Relaxed surfaces of HfN2 (I4/mcm)

Miller indices refer to the conventional cell with roughly a = 4.6 Å, c = 5.7 Å. A slab's termination, or an adsorbate's site, needn't be the most stable one. Unless it was free, the lattice is the bulk crystal's, which may come from another functional.

A (001) slab (10 Hf and 20 N atoms), relaxed in r2SCAN:
30
Lattice="4.5426 0 0 0 4.5426 0 0 0 29.1544" pbc="T T F"
N 0.036 0.068 8.068
N 2.235 2.34 8.068
Hf 0.025 2.208 8.427
Hf 2.246 4.48 8.427
N 2.759 0.492 10.495
N 0.477 1.802 10.504
N 4.055 2.764 10.495
N 1.795 4.074 10.504
Hf 4.542 0.001 11.679
Hf 2.272 2.273 11.679
N 1.76 0.513 13.177
N 4.03 1.76 13.177
N 0.512 2.784 13.177
N 2.784 4.031 13.177
Hf 0 0 14.577
Hf 2.271 2.271 14.577
N 2.784 0.512 15.977
N 0.512 1.758 15.978
N 4.03 2.783 15.977
N 1.76 4.03 15.978
Hf 2.272 2.27 17.476
Hf 4.542 4.541 17.476
N 1.795 0.469 18.65
N 4.055 1.779 18.659
N 0.477 2.74 18.65
N 2.759 4.05 18.659
Hf 2.246 0.063 20.727
Hf 0.025 2.334 20.727
N 2.235 2.203 21.087
N 0.036 4.474 21.087

A (001) slab (10 Hf and 20 N atoms), relaxed in r2SCAN with the first 12 atoms held:
30
Lattice="4.5426 0 0 0 4.5426 0 0 0 27.739" pbc="T T F"
N 1.754 0.518 11.746
N 4.025 1.754 11.746
N 0.518 2.789 11.746
N 2.789 4.025 11.746
Hf 0 0 13.162
Hf 2.271 2.271 13.162
N 2.789 0.518 14.577
N 0.518 1.754 14.577
N 4.025 2.789 14.577
N 1.754 4.025 14.577
Hf 0 0 15.993
Hf 2.271 2.271 15.993
Hf 0 0 7.533
Hf 2.271 2.271 7.533
N 2.789 0.518 8.89
N 0.518 1.753 8.89
N 4.025 2.789 8.89
N 1.753 4.025 8.89
Hf 0 0 10.36
Hf 2.271 2.271 10.36
N 1.754 0.517 17.416
N 4.026 1.754 17.416
N 0.517 2.788 17.416
N 2.788 4.026 17.416
Hf 0 0 18.839
Hf 2.271 2.271 18.839
N 2.701 0.43 20.031
N 0.43 1.841 20.031
N 4.113 2.701 20.031
N 1.841 4.113 20.031

A (114) slab (16 Hf and 32 N atoms), relaxed in r2SCAN:
48
Lattice="6.4242 0 0 3.2121 7.0203 0 0 0 25.3621" pbc="T T F"
N 6.365 3.385 7.678
N 3.331 3.263 7.769
Hf 4.853 4.578 7.91
Hf 8.088 4.27 8.386
N 1.291 0.507 8.651
N 4.838 0.522 8.702
N 5.509 6.697 8.744
N 8.177 6.223 9.057
Hf 3.175 1.677 9.24
Hf 6.338 1.859 9.205
N 4.8 4.487 9.972
N 2.306 3.791 10.327
N 7.284 3.795 10.307
N 4.774 3.112 10.436
Hf 3.186 5.816 10.737
Hf 6.415 5.787 10.664
N 1.593 1.458 11.135
N 4.076 0.829 11.379
N 5.521 0.831 11.379
N 1.591 0.143 11.642
Hf 3.203 2.827 12.021
Hf 6.396 2.807 11.992
N 8.037 5.545 12.35
N 4.099 4.889 12.693
N 5.538 4.9 12.669
N 8.023 4.243 13.013
Hf 6.433 6.962 13.341
Hf 3.24 6.981 13.371
N 4.834 2.626 13.72
N 0.903 1.937 13.983
N 2.348 1.939 13.983
N 4.832 1.311 14.227
Hf 6.45 3.973 14.625
Hf 3.221 4.002 14.698
N 4.862 6.677 14.926
N 7.33 5.997 15.035
N 8.777 5.994 15.055
N 4.836 5.301 15.39
Hf 3.249 1.091 16.122
Hf 6.511 0.909 16.157
N 7.884 3.566 16.305
N 4.127 3.092 16.618
N 1.586 2.246 16.66
N 5.134 2.261 16.711
Hf 7.973 5.518 16.976
Hf 4.783 5.211 17.452
N 6.305 6.526 17.594
N 3.271 6.404 17.684

A (111) slab (16 Hf and 32 N atoms), relaxed in r2SCAN with the first 16 atoms held:
48
Lattice="6.4242 0 0 3.2121 6.5095 0 0 0 26.2987" pbc="T T F"
N 4.818 6.233 11.691
N 4.818 2.908 11.814
Hf 3.212 4.571 11.752
Hf 6.424 4.571 11.752
N 2.338 2.547 12.451
N 7.298 2.547 12.451
Hf 3.212 0.523 13.149
Hf 6.424 0.523 13.149
N 4.818 2.186 13.088
N 8.03 5.37 13.211
N 4.086 5.009 13.848
N 5.55 5.009 13.848
Hf 3.212 2.986 14.546
Hf 6.424 2.986 14.546
N 8.03 4.648 14.485
N 1.606 1.323 14.608
N 5.848 1.215 7.32
N 4.863 5.323 7.563
Hf 4.919 3.273 7.984
N 6.502 1.677 8.266
N 3.771 1.52 8.497
Hf 3.309 5.958 8.78
Hf 6.391 6.014 8.85
N 8.016 4.69 9.052
N 4.069 4.106 9.786
N 5.534 4.07 9.81
N 8.025 3.81 10.245
N 1.604 0.395 10.324
Hf 3.19 2.099 10.359
Hf 6.464 2.071 10.427
N 4.065 0.126 11.048
N 5.519 0.16 10.988
N 4.118 0.887 15.311
N 5.572 0.921 15.251
Hf 3.234 5.457 15.94
Hf 6.385 5.485 15.872
N 1.608 0.651 15.974
N 4.824 3.746 16.054
N 2.355 3.45 16.513
N 7.315 3.486 16.488
N 4.832 2.866 17.247
Hf 6.458 1.542 17.448
Hf 3.115 1.598 17.519
N 9.077 6.036 17.801
N 6.346 5.879 18.032
Hf 7.929 4.283 18.315
N 1.562 2.233 18.736
N 7.001 6.341 18.979

A (213) slab (16 Hf and 32 N atoms), relaxed in r2SCAN:
48
Lattice="4.2815 0 0 -1.8717 9.8676 0 0 0 25.3701" pbc="T T F"
Hf 3.661 1.497 7.453
N 2.158 9.081 7.499
N 1.521 1.886 7.56
N 2.837 5.552 8.116
N -1.098 8.804 8.224
Hf 1.489 7.094 8.29
Hf 1.572 3.822 8.76
N -0.16 5.68 8.828
N 3.63 3.012 9.047
N 3.605 1.557 9.457
Hf 1.541 0.625 9.551
N 1.02 8.835 9.702
N 1.703 6.562 10.45
Hf -0.477 7.407 10.372
N 2.146 9.072 10.506
N 1.26 2.614 10.733
N 1.753 5.12 10.69
Hf -0.345 4.278 10.892
Hf 3.896 1.147 11.663
N 2.342 2.814 11.716
N 1.722 0.293 11.855
N -0.676 6.2 12.198
N -0.181 8.735 12.231
Hf 1.953 7.888 12.417
Hf 2.071 4.722 12.953
N -0.076 3.876 13.139
N 0.419 6.41 13.172
N -0.108 2.45 13.515
Hf 2 1.596 13.707
N 1.682 9.796 13.654
Hf 0.088 8.332 14.478
N 0.354 0.129 14.637
N 2.271 7.49 14.68
N 1.878 3.538 14.864
N 2.321 6.049 14.921
Hf 0.219 5.203 14.998
N 3.004 3.775 15.668
Hf 0.073 2.118 15.819
N 2.291 1.185 15.913
N 0.394 9.599 16.324
N -0.097 6.931 16.542
Hf 2.452 8.789 16.61
N 0.84 3.806 17.146
Hf 2.535 5.516 17.08
N 1.187 7.059 17.254
N 0.094 0.856 17.81
Hf 2.234 1.246 17.917
N 1.866 3.529 17.872
